Relaxed structures from a DFT study of these cases:
- a bilayer of α-In2Se3 (fourfold side up) on α-In2Se3 (fourfold side down) in AbBcA BaCcB stacking; at -1% biaxial strain, sites lettered from the bottom, anions in capitals
- a bilayer of α-In2Se3 (fourfold side up) on α-In2Se3 (fourfold side down) midway between AbBcA BaCcB and AbBcA CbAaC stacking; at -1% biaxial strain, sites lettered from the bottom, anions in capitals
- a bilayer of α-In2Se3 (fourfold side up) on α-In2Se3 (fourfold side down) in AbBcA AcBbA stacking; at -1% biaxial strain, sites lettered from the bottom, anions in capitals
- a bilayer of α-In2Se3 (fourfold side up) on α-In2Se3 (fourfold side down) sliding from AbBcA BaCcB to AbBcA CbAaC stacking; at -1% biaxial strain, sites lettered from the bottom, anions in capitals
- a bilayer of α-In2Se3 (fourfold side up) on α-In2Se3 (fourfold side down) with its upper layer shifted 1/6 of the cell's long diagonal from AbBcA AcBbA stacking; at -1% biaxial strain, sites lettered from the bottom, anions in capitals
- a bilayer of α-In2Se3 (fourfold side up) on α-In2Se3 (fourfold side down) with its upper layer shifted 5/12 of the cell's long diagonal from AbBcA AcBbA stacking; at -1% biaxial strain, sites lettered from the bottom, anions in capitals

They can include metastable forms, forms that only their symmetry keeps from distorting, and reference structures, such as a clean host or a free molecule. Many lattices were held, and may come from another functional.

A free-standing sheet (4 In and 6 Se atoms), relaxed in r2SCAN+rVV10:
10
Lattice="3.4532 -1.9937 0 3.4532 1.9937 0 0 0 31" pbc="T T F"
Se 0 0 6.754
In 2.302 0 8.021
Se 2.302 0 10.528
In 4.604 0 12.226
Se 0 0 13.56
Se 0 0 17.44
In 4.604 0 18.774
Se 2.302 0 20.472
In 2.302 0 22.979
Se 0 0 24.246

A free-standing sheet (4 In and 6 Se atoms), relaxed in r2SCAN+rVV10 with the layers' lateral shift held:
10
Lattice="3.4532 -1.9937 0 3.4532 1.9937 0 0 0 31" pbc="T T F"
Se 0.152 0 6.996
In 2.461 0 8.264
Se 2.252 0 10.763
In 4.48 0 12.467
Se 6.77 0 13.8
Se 1.306 0 17.202
In 5.908 0 18.535
Se 3.53 0 20.239
In 3.257 0 22.733
Se 0.963 0 24.001

A free-standing sheet (4 In and 6 Se atoms), relaxed in r2SCAN+rVV10:
10
Lattice="3.4532 -1.9937 0 3.4532 1.9937 0 0 0 31" pbc="T T F"
Se 0 0 7.147
In 2.302 0 8.415
Se 2.302 0 10.922
In 4.604 0 12.62
Se 0 0 13.952
Se 2.302 0 17.047
In 0 0 18.38
Se 4.604 0 20.077
In 4.604 0 22.586
Se 2.302 0 23.853

A free-standing sheet (4 In and 6 Se atoms), relaxed in r2SCAN+rVV10 with the layers' lateral shift held:
10
Lattice="3.4532 -1.9937 0 3.4532 1.9937 0 0 0 31" pbc="T T F"
Se 6.831 0 7.119
In 2.223 0 8.386
Se 2.331 0 10.891
In 4.665 0 12.59
Se 0.065 0 13.923
Se 2.837 0 17.077
In 0.535 0 18.41
Se 5.162 0 20.107
In 5.23 0 22.615
Se 2.926 0 23.882

A free-standing sheet (4 In and 6 Se atoms), relaxed in r2SCAN+rVV10 with the layers' lateral shift held:
10
Lattice="3.4532 -1.9937 0 3.4532 1.9937 0 0 0 31" pbc="T T F"
Se 6.889 0 7.078
In 2.284 0 8.346
Se 2.308 0 10.853
In 4.618 0 12.551
Se 0.016 0 13.884
Se 3.469 0 17.116
In 1.165 0 18.449
Se 5.762 0 20.147
In 5.737 0 22.654
Se 3.436 0 23.922

A free-standing sheet (4 In and 6 Se atoms), relaxed in rev-vdW-DF2:
10
Lattice="3.478 -2.008 0 3.478 2.008 0 0 0 31" pbc="T T F"
Se 0 0 6.727
In 2.319 0 8.016
Se 2.319 0 10.554
In 4.637 0 12.251
Se 0 0 13.608
Se 0 0 17.392
In 4.637 0 18.749
Se 2.319 0 20.446
In 2.319 0 22.984
Se 0 0 24.273

A free-standing sheet (4 In and 6 Se atoms), relaxed in rev-vdW-DF2 with the layers' lateral shift held:
10
Lattice="3.478 -2.008 0 3.478 2.008 0 0 0 31" pbc="T T F"
Se 0.191 0 7.013
In 2.517 0 8.302
Se 2.257 0 10.827
In 4.483 0 12.531
Se 6.783 0 13.889
Se 1.37 0 17.115
In 6.007 0 18.473
Se 3.588 0 20.18
In 3.206 0 22.69
Se 0.899 0 23.981

A free-standing sheet (4 In and 6 Se atoms), relaxed in rev-vdW-DF2:
10
Lattice="3.478 -2.008 0 3.478 2.008 0 0 0 31" pbc="T T F"
Se 0 0 7.15
In 2.319 0 8.439
Se 2.319 0 10.977
In 4.637 0 12.672
Se 0 0 14.029
Se 2.319 0 16.97
In 0 0 18.33
Se 4.637 0 20.022
In 4.637 0 22.561
Se 2.319 0 23.85

A free-standing sheet (4 In and 6 Se atoms), relaxed in rev-vdW-DF2 with the layers' lateral shift held:
10
Lattice="3.478 -2.008 0 3.478 2.008 0 0 0 31" pbc="T T F"
Se 6.863 0 7.116
In 2.222 0 8.405
Se 2.354 0 10.94
In 4.712 0 12.637
Se 0.08 0 13.995
Se 2.855 0 17.004
In 0.538 0 18.364
Se 5.199 0 20.058
In 5.27 0 22.596
Se 2.949 0 23.886

A free-standing sheet (4 In and 6 Se atoms), relaxed in rev-vdW-DF2 with the layers' lateral shift held:
10
Lattice="3.478 -2.008 0 3.478 2.008 0 0 0 31" pbc="T T F"
Se 6.931 0 7.077
In 2.292 0 8.366
Se 2.329 0 10.904
In 4.657 0 12.598
Se 0.023 0 13.956
Se 3.501 0 17.044
In 1.179 0 18.402
Se 5.807 0 20.096
In 5.77 0 22.634
Se 3.453 0 23.923

A free-standing sheet (4 In and 6 Se atoms), relaxed in optB86b-vdW:
10
Lattice="3.47 -2.0034 0 3.47 2.0034 0 0 0 31" pbc="T T F"
Se 0 0 6.73
In 2.313 0 8.023
Se 2.313 0 10.558
In 4.627 0 12.254
Se 0 0 13.614
Se 0 0 17.386
In 4.627 0 18.746
Se 2.313 0 20.442
In 2.313 0 22.977
Se 0 0 24.27

A free-standing sheet (4 In and 6 Se atoms), relaxed in optB86b-vdW with the layers' lateral shift held:
10
Lattice="3.47 -2.0034 0 3.47 2.0034 0 0 0 31" pbc="T T F"
Se 0.057 0 7.194
In 2.373 0 8.486
Se 2.293 0 11.02
In 4.581 0 12.717
Se 6.889 0 14.077
Se 2.167 0 17.046
In 6.836 0 18.394
Se 4.034 0 20.298
In 2.146 0 22.219
Se 6.794 0 23.551

A free-standing sheet (4 In and 6 Se atoms), relaxed in optB86b-vdW:
10
Lattice="3.47 -2.0034 0 3.47 2.0034 0 0 0 31" pbc="T T F"
Se 0 0 7.142
In 2.313 0 8.435
Se 2.313 0 10.97
In 4.627 0 12.666
Se 0 0 14.025
Se 2.313 0 16.974
In 0 0 18.336
Se 4.627 0 20.029
In 4.627 0 22.565
Se 2.313 0 23.858

A free-standing sheet (4 In and 6 Se atoms), relaxed in optB86b-vdW with the layers' lateral shift held:
10
Lattice="3.47 -2.0034 0 3.47 2.0034 0 0 0 31" pbc="T T F"
Se 6.841 0 7.111
In 2.21 0 8.404
Se 2.353 0 10.936
In 4.706 0 12.633
Se 0.083 0 13.993
Se 2.844 0 17.006
In 0.533 0 18.367
Se 5.184 0 20.062
In 5.263 0 22.597
Se 2.947 0 23.89

A free-standing sheet (4 In and 6 Se atoms), relaxed in optB86b-vdW with the layers' lateral shift held:
10
Lattice="3.47 -2.0034 0 3.47 2.0034 0 0 0 31" pbc="T T F"
Se 6.911 0 7.072
In 2.283 0 8.365
Se 2.325 0 10.9
In 4.649 0 12.594
Se 0.025 0 13.955
Se 3.495 0 17.045
In 1.179 0 18.406
Se 5.795 0 20.1
In 5.753 0 22.635
Se 3.441 0 23.928

A free-standing sheet (4 In and 6 Se atoms), relaxed in LDA:
10
Lattice="3.4137 -1.9709 0 3.4137 1.9709 0 0 0 31" pbc="T T F"
Se 0 0 6.878
In 2.276 0 8.147
Se 2.276 0 10.644
In 4.552 0 12.303
Se 0 0 13.641
Se 0 0 17.359
In 4.552 0 18.697
Se 2.276 0 20.356
In 2.276 0 22.853
Se 0 0 24.122

A free-standing sheet (4 In and 6 Se atoms), relaxed in LDA with the layers' lateral shift held:
10
Lattice="3.4137 -1.9709 0 3.4137 1.9709 0 0 0 31" pbc="T T F"
Se 0.152 0 7.143
In 2.433 0 8.412
Se 2.224 0 10.901
In 4.43 0 12.565
Se 6.691 0 13.905
Se 1.265 0 17.096
In 5.811 0 18.436
Se 3.476 0 20.098
In 3.255 0 22.587
Se 0.985 0 23.856

A free-standing sheet (4 In and 6 Se atoms), relaxed in LDA:
10
Lattice="3.4137 -1.9709 0 3.4137 1.9709 0 0 0 31" pbc="T T F"
Se 0 0 7.325
In 2.276 0 8.594
Se 2.276 0 11.092
In 4.552 0 12.75
Se 0 0 14.09
Se 2.276 0 16.908
In 0 0 18.252
Se 4.552 0 19.907
In 4.552 0 22.407
Se 2.276 0 23.676

A free-standing sheet (4 In and 6 Se atoms), relaxed in LDA with the layers' lateral shift held:
10
Lattice="3.4137 -1.9709 0 3.4137 1.9709 0 0 0 31" pbc="T T F"
Se 6.742 0 7.296
In 2.187 0 8.564
Se 2.309 0 11.059
In 4.619 0 12.719
Se 0.073 0 14.06
Se 2.809 0 16.939
In 0.535 0 18.282
Se 5.106 0 19.939
In 5.164 0 22.437
Se 2.886 0 23.706

A free-standing sheet (4 In and 6 Se atoms), relaxed in LDA with the layers' lateral shift held:
10
Lattice="3.4137 -1.9709 0 3.4137 1.9709 0 0 0 31" pbc="T T F"
Se 6.8 0 7.253
In 2.247 0 8.521
Se 2.287 0 11.019
In 4.572 0 12.677
Se 0.024 0 14.018
Se 3.438 0 16.982
In 1.158 0 18.323
Se 5.7 0 19.981
In 5.661 0 22.479
Se 3.387 0 23.747

A free-standing sheet (4 In and 6 Se atoms), relaxed in r2SCAN+rVV10 with the layers' lateral shift held:
10
Lattice="3.4532 -1.9937 0 3.4532 1.9937 0 0 0 31" pbc="T T F"
Se 3.442 1.882 7.043
In 2.291 -0.117 8.311
Se 2.304 0.04 10.814
In 4.613 0.092 12.514
Se 3.465 -1.897 13.847
Se 3.465 0.402 17.153
In 1.16 0.406 18.486
Se 5.757 0.459 20.186
In 5.744 0.615 22.689
Se 3.442 0.61 23.957
